Relaxed structures: Pm-3m ZrRu(100) on I4/mmm In(001)

1 cell of ZrRu(100) on 1 of In(001), with [001] along [100]; the film is strained by +1.6% and +1.6% in the plane and −0.5% along its normal. The learned potential PET-MAD placed the film on the substrate, for up to three pairs of terminations. DFT then relaxed up to 6 Å on each side of the interface, with the rest of the substrate held and the rest of the film rigid, and the same atoms of each slab alone.

The interface (5 In, 4 Ru and 4 Zr atoms), relaxed in r2SCAN+rVV10:
13
Lattice="3.307 0 0 0 3.307 0 0 0 35.84" pbc="T T F"
In 0.001 3.306 6.721
In 1.654 1.648 9.079
In 0 0 11.435
In 1.587 1.685 13.859
In 1.491 0.038 16.465
Ru 3.146 1.692 18.092
Zr 1.489 0.038 19.571
Ru 3.137 1.692 21.228
Zr 1.48 0.038 22.794
Ru 3.134 1.692 24.41
Zr 1.485 0.042 26.002
Ru 3.134 1.691 27.703
Zr 1.482 0.044 29.186

The strained slab of Pm-3m ZrRu(100) alone (4 Ru and 4 Zr atoms), relaxed in r2SCAN+rVV10:
8
Lattice="3.307 0 0 0 3.307 0 0 0 24" pbc="T T F"
Ru 3.111 1.693 6.554
Zr 1.458 0.04 7.828
Ru 3.111 1.693 9.546
Zr 1.457 0.04 11.073
Ru 3.111 1.694 12.708
Zr 1.462 0.044 14.3
Ru 3.111 1.693 16.001
Zr 1.459 0.045 17.484

The interface (5 In, 4 Ru and 4 Zr atoms), relaxed in r2SCAN+rVV10:
13
Lattice="3.307 0 0 0 3.307 0 0 0 35.84" pbc="T T F"
In 0.001 3.306 6.61
In 1.654 1.648 8.968
In 0 0 11.325
In 1.633 1.65 13.794
In 3.236 3.273 16.159
Zr 1.578 1.617 18.227
Ru 3.236 3.274 19.834
Zr 1.585 1.623 21.459
Ru 3.238 3.275 23.034
Zr 1.586 1.622 24.683
Ru 3.237 3.272 26.216
Zr 1.585 1.618 27.974
Ru 3.238 3.27 29.22

The strained slab of Pm-3m ZrRu(100) alone (4 Ru and 4 Zr atoms), relaxed in r2SCAN+rVV10:
8
Lattice="3.307 0 0 0 3.307 0 0 0 24" pbc="T T F"
Zr 1.593 1.62 6.57
Ru 3.253 3.278 8.038
Zr 1.599 1.626 9.738
Ru 3.249 3.279 11.291
Zr 1.592 1.626 12.949
Ru 3.243 3.276 14.482
Zr 1.592 1.621 16.241
Ru 3.244 3.274 17.486
